Relaxed structures: amorphous Nb35Al7Te58 oxide

A learned potential made each cell by melting and quenching, and DFT then relaxed it at 0 K.

A cell of the glass, with its volume free (Al2Nb12O71Te19), relaxed in r2SCAN+rVV10:
104
Lattice="11.6612 0 0 0 11.6612 0 0 0 11.6612" pbc="T T T"
O 8.616 2.99 0.544
O 6.142 3.486 0.54
Te 1.582 4.252 0.528
Te 9.687 5.741 0.537
O 11.6 5.969 0.611
O 7.264 8.54 0.661
Te 9.639 10.467 0.803
O 5.106 10.438 0.87
Te 4.71 5.561 1.051
O 1.398 8.273 1.13
O 4.772 1.397 1.354
Nb 5.354 8.565 1.44
O 3.858 7.242 1.577
O 10.586 0.186 1.666
O 6.103 6.379 2.033
O 10.189 9.143 2.013
Te 7.621 2.694 2.093
Te 4.018 11.371 2.165
O 3.691 4.571 2.266
O 3.534 9.425 2.434
O 8.044 4.513 2.612
O 9.33 2.216 2.893
Nb 2.079 8.084 2.922
O 6.179 8.894 2.984
O 8.017 11.521 3.037
O 1.662 6.285 3.306
O 5.28 11.362 3.547
O 9.709 6.766 3.567
Te 9.845 0.525 3.665
O 0.585 8.83 3.658
Te 2.139 4.388 3.887
Te 7.322 5.732 3.893
Nb 10.214 8.439 3.892
O 11.469 1.813 4.096
O 5.783 4.574 4.07
Nb 6.904 10.383 4.206
O 8.612 9.326 4.318
O 3.255 8.145 4.586
O 3.35 2.959 4.672
O 8.161 4.662 5.241
O 3.255 5.352 5.226
Te 10.729 3.054 5.304
O 0.831 4.076 5.348
O 9.074 1.488 5.366
Nb 4.957 3.595 5.489
O 6.197 8.863 5.549
O 6.017 2.151 5.597
O 7.136 11.425 5.658
O 10.68 8.444 5.808
Te 3.268 7.125 6.112
Al 7.471 1.41 6.343
O 7.86 6.814 6.555
O 1.484 7.225 6.576
O 11.36 2.073 6.809
O 5.786 4.8 6.767
Te 7.302 8.547 7.023
O 7.943 2.993 7.219
Nb 8.005 4.839 7.209
Te 2.086 2.646 7.283
Te 11.203 7.48 7.348
O 3.857 3.462 7.446
O 3.664 0.298 7.47
O 9.538 10.664 7.547
O 9.856 4.795 7.847
O 7.135 0.731 8.04
O 1.165 4.097 8.022
Te 9.92 1.177 8.174
O 5.995 7.899 8.245
O 3.611 9.134 8.191
Al 5.124 4.575 8.441
O 0.139 8.978 8.369
O 9.514 8.073 8.501
O 11.48 0.024 8.66
O 6.974 5.137 8.827
O 4.114 5.986 8.865
Nb 3.709 10.952 8.878
O 1.964 1.826 9.035
Nb 10.096 9.835 9.055
Nb 11.258 4.452 9.195
O 10.771 2.369 9.389
O 0.263 6.127 9.351
Nb 4.345 7.746 9.361
O 5.561 10.498 9.423
Nb 7.14 11.557 9.647
O 9.156 0.211 9.785
O 5.374 3.499 9.859
O 1.974 10.925 9.868
O 8.168 9.663 10.016
Te 0.848 0.76 10.122
O 4.011 0.779 10.326
O 2.776 8.077 10.401
Te 7.378 3.832 10.631
O 9.796 4.794 10.556
Te 7.615 7.782 10.631
O 6.578 1.168 10.836
O 0.595 3.649 10.759
O 5.357 7.79 10.979
O 10.859 10.144 11.013
Te 1.085 7.477 11.118
Nb 4.69 2.14 11.291
O 7.495 5.573 11.442
O 2.278 5.855 11.425
O 9.472 7.456 11.351
O 3.102 3.233 11.54

A cell of the glass, with its volume free (Al3Nb11O70Te19), relaxed in r2SCAN+rVV10:
103
Lattice="11.711 0 0 0 11.711 0 0 0 11.711" pbc="T T T"
O 10.151 3.853 0.3
O 3.97 4.298 0.355
O 1.335 5.213 0.397
O 8.705 10.722 0.401
O 10.256 1.17 0.604
Te 4.121 2.456 0.633
Te 11.538 2.675 0.684
O 8.512 6.337 0.684
O 5.891 7.144 0.67
Nb 4.133 7.664 0.675
O 6.829 0.995 1.253
Al 9.119 4.834 1.316
Te 3.753 10.742 1.488
O 2.561 2.181 1.734
O 7.881 3.723 1.833
O 1.864 10.514 1.833
O 3.144 6.754 1.901
Al 1.585 5.956 2.002
O 4.385 9.088 2.104
O 5.134 2.777 2.178
O 11.61 2.734 2.543
O 10.122 5.537 2.551
O 0.505 7.199 2.602
Nb 6.967 2.462 2.795
Te 10.341 7.365 2.853
O 11.079 10.801 2.913
O 1.83 4.621 3.078
O 8.129 7.339 3.354
O 3.868 11.28 3.399
O 8.601 1.553 3.48
Nb 1.927 2.848 3.49
Te 1.048 10.756 3.608
O 6.583 9.747 3.795
Te 6.399 7.857 3.853
O 1.363 0.866 3.991
O 6.331 0.6 4.056
O 6.452 3.522 4.238
O 3.528 2.966 4.404
Te 8.085 11.709 4.518
O 10.373 6.86 4.743
O 9.734 3.985 4.789
O 4.565 5.727 4.761
Nb 4.985 10.723 4.826
Al 4.892 4.007 4.902
Te 10.697 2.416 5.145
O 0.708 3.194 5.121
Te 8.885 5.69 5.214
O 4.504 8.999 5.212
O 6.926 7.527 5.668
Te 3.349 6.838 5.772
O 8.31 1.051 6.108
O 6.65 10.835 6.115
O 4.069 11.672 6.193
O 2.636 5.171 6.507
O 5.019 3.65 6.606
Te 2.883 1.434 6.833
O 10.669 2.69 7.026
O 9.491 5.727 6.957
O 1.84 7.706 7.117
O 9.586 8.66 7.051
O 4.605 6.923 7.245
O 10.569 11.655 7.343
Te 1.053 4.646 7.447
Te 6.063 8.209 7.501
Te 6.921 0.34 7.574
O 1.838 3.015 7.822
O 1.85 0.439 8.072
Nb 9.984 9.991 8.228
O 4.11 1.792 8.258
O 7.056 4.107 8.271
O 7.366 7.151 8.254
O 8.133 10.848 8.328
Nb 5.143 3.476 8.42
Nb 10.358 1.436 8.513
O 11.372 6.956 8.534
Nb 9.558 7.059 8.46
O 0.206 9.643 8.457
O 5.505 11.039 8.586
Te 1.419 8.254 8.838
O 2.927 9.601 8.796
O 8.671 1.998 9.008
O 4.05 4.626 9.246
O 1.457 5.188 9.231
O 5.328 8.464 9.458
O 11.683 2.072 9.578
O 9.538 8.685 9.599
O 8.942 5.908 9.838
Nb 4.429 10.106 9.794
Nb 1.92 1.107 9.94
O 10.199 11.474 9.903
Te 7.695 3.711 10.002
O 6.083 2.628 10.093
O 3.426 0.142 10.431
O 2.427 2.773 10.681
Nb 2.631 4.97 10.746
O 6.546 5.21 10.731
O 3.306 6.719 10.884
Te 7.414 6.874 10.989
O 0.84 0.221 11.18
Te 7.306 0.11 11.398
O 5.886 10.593 11.395
O 3.508 9.377 11.538
Te 10.68 11.118 11.707

A cell of the glass, with its volume free (Al2Nb12O71Te19), relaxed in r2SCAN+rVV10:
104
Lattice="11.5655 0 0 0 11.5655 0 0 0 11.5655" pbc="T T T"
O 1.786 2.288 0.095
O 11.298 4.678 0.304
O 4.259 4.13 0.576
O 7.807 10.29 0.582
O 5.615 1.916 0.718
Nb 6.236 0.147 0.918
O 10.277 2.517 0.985
Nb 11.029 8.105 1.076
Nb 0.752 2.829 1.407
Te 9.786 4.305 1.393
Te 6.491 8.184 1.397
O 7.971 0.964 1.676
O 9.519 8.756 1.825
Te 1.076 10.964 1.826
O 1.012 9.013 1.882
Te 9.037 10.913 1.893
O 5.18 6.932 1.954
O 5.752 9.88 1.99
O 11.257 6.6 2.135
Al 3.692 3.97 2.233
O 1.915 4.253 2.183
O 2.88 11.183 2.275
O 0.798 1.476 2.653
O 3.682 2.285 2.715
O 11.009 4.153 2.833
O 2.251 6.688 2.904
Al 0.873 5.549 2.957
O 5.861 0.577 3.055
O 4.759 4.761 3.367
O 8.09 10.4 3.43
O 6.653 8.132 3.515
Nb 3.864 0.675 3.585
O 0.577 10.626 3.762
O 7.497 5.607 3.924
Nb 5.697 6.281 3.893
Te 2.732 8.185 3.865
Te 6.959 2.414 3.966
Nb 6.274 10.013 4.103
O 4.44 10.39 4.151
O 8.498 1.469 4.466
O 0.768 5.391 4.696
O 4.216 7.375 4.66
O 2.652 0.821 4.997
O 5.298 2.031 5.032
Te 0.374 0.399 5.095
Te 11.375 4.023 5.52
O 1.762 7.871 5.498
O 10.149 11.235 5.469
O 6.609 11.324 5.542
O 7.32 3.477 5.587
O 9.781 4.993 5.698
O 5.96 5.992 5.834
Nb 7.758 5.454 5.932
O 5.975 9.005 5.873
O 8.58 7.183 6.344
Te 8.867 0.729 6.452
O 1.147 10.853 6.476
O 3.805 10.349 6.665
O 10.036 2.163 6.836
Te 5.317 2.698 6.925
O 3.497 3.053 6.882
Te 10.45 7.334 6.862
Nb 5.751 10.409 7.029
Te 2.71 0.232 7.247
O 0.447 4.618 7.167
Te 2.597 7.632 7.29
O 5.25 0.899 7.542
O 2.929 5.725 7.452
O 10.073 9.001 7.746
O 0.796 1.633 7.78
O 7.546 10.218 7.845
O 7.562 5.141 7.876
O 0.903 7.786 7.977
O 9.82 11.534 8.168
Te 2.166 4.211 8.368
O 10.145 6.289 8.401
Nb 10.832 1.784 8.749
O 5.138 10.057 8.921
O 5.604 6.692 8.966
Te 8.897 9.8 9.035
O 2.553 10.836 8.952
O 8.667 2.171 9.092
O 8.105 7.968 9.384
O 11.004 3.477 9.505
Nb 7.564 6.188 9.46
O 3.801 4.272 9.582
O 1.233 5.469 9.597
O 3.32 8.078 9.768
O 6.11 3.194 9.952
Nb 10.952 5.471 9.983
Te 0.583 10.337 9.999
O 11.518 0.567 10.176
Nb 3.906 9.853 10.237
O 8.938 5.19 10.441
O 7.098 0.618 10.647
Te 4.67 6.625 10.603
Te 7.744 2.377 10.669
Te 4.376 2.806 10.832
O 10.928 7.121 10.975
O 6.546 6.078 11.148
O 2.044 10.318 11.245
O 5.193 8.44 11.336
O 11.001 9.822 11.438
O 4.742 11.065 11.449

A cell of the glass, with its volume free (Al3Nb11O70Te19), relaxed in r2SCAN+rVV10:
103
Lattice="11.4959 0 0 0 11.4959 0 0 0 11.4959" pbc="T T T"
Te 5.152 0.277 0.054
O 3.729 5.685 0.116
O 8.294 4.947 0.186
Te 3.17 7.625 0.195
O 6.642 10.484 0.297
O 2.809 9.757 0.376
O 1.278 3.529 0.53
Te 4.207 3.906 0.516
Nb 9.829 5.969 0.557
O 5.691 1.748 1.181
Te 1.375 10.592 1.291
O 11.056 1.981 1.457
O 10.905 4.979 1.585
O 9.209 7.226 1.917
O 5.322 4.361 2.047
O 3.189 7.54 2.057
O 9.501 9.925 2.172
O 1.065 9.045 2.339
Te 0.707 3.277 2.374
O 1.968 1.788 2.547
Te 6.25 6.239 2.485
O 2.604 4.484 2.838
Al 6.022 1.765 2.893
O 6.351 0.008 3.209
O 4.562 9.298 3.186
O 2.663 10.886 3.197
Nb 8.848 8.372 3.308
Te 9.135 11.452 3.273
O 7.451 2.608 3.406
O 7.589 5.345 3.373
O 7.045 8.012 3.436
O 4.42 2.319 3.508
Nb 2.64 8.758 3.579
O 4.973 6.063 3.86
O 10.825 0.147 4.039
Nb 2.93 1.045 4.042
Nb 3.989 4.296 4.018
Te 5.594 10.256 4.427
O 2.35 7.187 4.525
O 8.534 10.096 4.474
O 9.846 7.45 4.624
O 9.751 4.598 4.724
Nb 7.88 3.837 4.786
O 1.005 9.671 4.878
O 4.445 0.147 5.025
O 2.418 2.872 4.997
O 5.816 3.636 5.121
Te 10.941 5.96 5.183
O 1.695 0.646 5.467
O 3.494 9.135 5.525
O 3.758 4.941 5.774
Nb 0.105 10.918 5.78
O 8.488 2.506 5.884
O 7.327 5.126 6.271
O 11.253 1.863 6.478
Te 2.873 7.585 6.485
O 9.653 0.082 6.559
O 1.02 7.625 6.599
Te 1.562 2.436 6.702
O 10.626 9.251 6.687
O 0.837 4.253 6.802
Nb 5.422 4.437 6.818
O 10.354 6.223 6.957
Al 9.529 1.92 7.178
O 5.477 6.226 7.496
Te 9.055 9.975 7.51
Te 7.314 6.827 7.641
O 0.79 11.034 7.616
Al 11.228 7.728 7.847
O 5.614 0.957 7.852
O 4 3.36 7.86
Te 4.962 10.697 7.903
O 3.231 11.419 7.857
O 6.481 3.5 8.148
O 9.719 3.624 8.094
O 2.886 8.829 8.198
O 8.42 1.395 8.535
Nb 11.402 4.708 8.494
O 9.593 8.145 8.692
O 0.559 6.351 8.822
O 6.417 8.137 8.79
Te 1.909 10.306 8.928
Nb 5.096 2.445 9.064
O 7.776 5.765 9.095
O 9.922 10.798 9.052
O 0.381 8.89 9.21
O 7.474 10.348 9.333
O 0.812 3.377 9.477
Te 8.519 4.054 9.807
O 4.845 10.345 9.754
Te 8.323 0.388 10.093
O 10.12 5.121 10.068
O 6.461 1.165 10.324
O 3.962 1.583 10.317
O 5.396 3.854 10.546
Te 10.336 8.997 10.468
Nb 6.528 8.887 10.58
O 9.926 2.527 10.662
Te 0.227 2.169 11.029
O 7.883 7.95 11.191
O 10.953 7.354 11.259
O 0.097 10.304 11.407
O 4.986 8.066 11.48

A cell of the glass, with its volume free (AlNb11O67Te19), relaxed in r2SCAN+rVV10:
98
Lattice="11.5613 0 0 0 11.5613 0 0 0 11.5613" pbc="T T T"
O 1.572 11.208 0.004
Te 0.086 0.983 0.144
Te 8.888 3.282 0.062
O 1.814 1.964 0.21
O 4.6 5.607 0.169
O 7.041 3.568 0.269
Te 6.514 7.102 0.341
O 1.521 4.594 0.46
O 4.274 10.723 0.649
Te 1.328 6.715 0.708
Nb 3.29 0.771 0.912
O 4.562 2.133 0.906
O 1.156 8.606 0.889
Te 8.669 9.638 0.899
O 9.115 1.562 1.643
O 6.72 8.941 1.835
Te 5.521 3.486 2.073
O 11.372 3.245 2.36
O 0.503 6.285 2.351
O 2.759 0.638 2.616
O 6.582 2.081 2.71
O 6.952 4.827 2.943
O 7.642 11.097 2.998
Nb 8.269 1.288 3.186
O 9.616 5.229 3.257
Nb 11.499 4.651 3.355
O 4.281 2.911 3.512
Te 6.584 9.454 3.634
O 4.185 5.534 3.838
O 1.771 4.264 3.979
O 3.862 8.606 4.212
O 8.457 9.017 4.17
O 6.348 7.528 4.266
Te 1.472 0.86 4.437
O 8.487 2.964 4.402
Te 8.117 4.839 4.368
O 9.724 0.892 4.503
Te 3.422 3.948 4.82
Nb 4.531 7.115 4.863
O 2.222 10.86 5.121
O 0.007 6.072 5.24
O 2.616 2.069 5.31
O 10.829 3.656 5.255
Te 1.09 7.598 5.465
O 6.122 4.08 5.682
O 2.662 6.637 5.738
O 5.038 11.074 5.734
Te 8.547 8.308 5.947
O 0.23 1.14 6.041
O 7.703 0.952 6.142
Nb 9.64 1.923 6.087
O 10.222 8.98 6.307
O 7.39 9.644 6.594
Te 3.591 10.259 6.629
O 5.079 7.362 6.724
Te 0.201 4.408 6.782
O 8.533 3.392 6.98
Nb 6.555 11.44 7.098
O 0.802 7.784 7.315
Te 6.782 3.84 7.381
O 2.817 0.246 7.528
O 10.986 2.843 7.61
O 10.42 5.423 7.583
O 7.207 5.779 7.569
O 9.8 0.801 7.67
O 5.464 1.404 7.699
O 0.459 10.63 7.765
Nb 0.228 0.909 7.995
O 4.96 10.218 8.094
Nb 11.097 8.994 8.321
Te 6.011 7.068 8.367
Te 3.673 1.693 8.479
O 4.645 5.78 8.792
O 9.548 10.02 8.829
O 7.366 11.446 8.809
O 9.924 7.475 8.94
O 1.547 1.954 8.964
O 0.637 4.87 9.339
Nb 10.469 5.819 9.56
O 0.531 8.953 9.834
O 11.051 0.498 9.889
Nb 8.948 11.452 9.89
O 3.311 3.774 10.038
O 3.953 0.711 10.066
O 9.137 4.641 10.121
O 3.165 9.438 10.132
O 6.749 6.112 10.248
Te 5.098 4.556 10.314
Te 4.842 10.215 10.394
O 8.696 1.789 10.456
Nb 1.433 3.617 10.538
O 11.231 2.776 10.942
O 5.359 8.27 11.001
Al 1.645 9.541 11.043
O 11.262 6.469 11.228
O 7.622 10.735 11.303
O 8.208 8.052 11.417
O 10.03 10.478 11.381

A cell of the glass, with its volume free (Al3Nb11O68Te18), relaxed in r2SCAN+rVV10:
100
Lattice="11.421 0 0 0 11.421 0 0 0 11.421" pbc="T T T"
Nb 1.553 0.863 0.001
Nb 9.081 1.839 0.133
O 7.281 2.678 0.058
O 3.357 0.2 0.216
O 3.131 4.388 0.25
Nb 4.61 10.188 0.475
O 10.441 7.575 0.605
Te 4.496 7.001 0.715
O 5.827 8.39 0.733
O 5.978 5.569 0.809
Nb 0.223 6.427 1.031
O 3.472 8.891 1.065
O 8.724 0.518 1.346
O 1.61 2.32 1.392
O 9.778 3.092 1.394
O 0.963 11.155 1.538
O 8.127 9.24 1.774
Te 2.975 3.393 2.082
Te 7.165 5.056 2.212
O 5.265 10.95 2.187
O 10.466 5.457 2.436
O 1.306 7.283 2.369
O 1.744 4.74 2.521
O 4.222 6.667 2.534
Al 8.772 10.665 2.551
Te 10.605 3.673 3.032
O 7.293 6.76 2.978
O 10.31 10.111 3.096
Te 6.116 0.895 3.153
Te 0.713 10.554 3.275
O 5.892 4.291 3.365
O 3.127 1.781 3.567
O 7.61 11.346 3.697
Nb 2.32 6.416 3.796
O 8.966 3.61 3.96
O 0.296 0.825 4.065
Te 5.421 8.021 4.095
Te 8.983 7.584 4.231
O 3.429 4.983 4.478
O 3.359 7.945 4.628
O 2.899 10.749 4.673
O 5.306 0.462 4.781
O 7.431 8.603 4.788
O 1.01 6.258 4.958
O 8.746 6.067 5.212
O 5.602 6.572 5.212
Te 3.465 1.137 5.293
Nb 5.183 4.533 5.287
O 4.645 2.813 5.527
O 10.932 4.127 5.538
O 5.153 9.248 5.688
Al 2.916 9.32 5.711
O 9.852 8.332 5.838
O 9.952 10.97 5.806
O 6.978 4.229 5.912
Te 11.089 1.131 6.028
Nb 8.857 4.217 6.032
O 1.213 8.797 5.975
O 1.61 2.534 6.127
Te 1.126 4.327 6.509
Te 6.758 10.029 6.46
Nb 11.069 9.557 6.575
O 0.89 11.253 6.626
O 8.936 2.497 6.802
O 4.493 5.024 7.121
O 3.206 9.534 7.469
O 9.325 5.065 7.642
O 7.04 8.746 7.72
O 5.55 11.081 7.688
O 10.375 0.894 8.185
O 0.329 3.893 8.21
O 6.77 6.016 8.233
Te 4.795 6.546 8.164
O 2.64 6.55 8.405
O 10.742 9.576 8.422
Al 8.865 1.967 8.51
Te 3.873 10.883 8.544
Te 8.309 7.041 8.623
O 7.105 2.446 8.664
O 11.355 6.574 8.808
Te 1.397 7.623 9.319
Nb 10.504 4.781 9.474
O 4.67 5.506 9.736
Nb 10.523 11.105 9.682
O 9.514 3.139 9.768
O 8.726 0.753 9.918
Te 3.181 3.869 9.875
O 4.262 9.684 9.93
O 4.817 2.837 10.045
Te 6.598 3.659 9.954
O 8.946 5.816 9.991
O 1.009 10.953 10.076
O 2.221 2.169 10.202
O 7.454 7.849 10.158
O 9.403 9.895 10.691
O 1.648 6.911 11.041
O 10.93 1.152 11.119
O 11.363 4.89 11.106
O 6.484 10.608 11.157
Nb 7.735 9.272 11.383
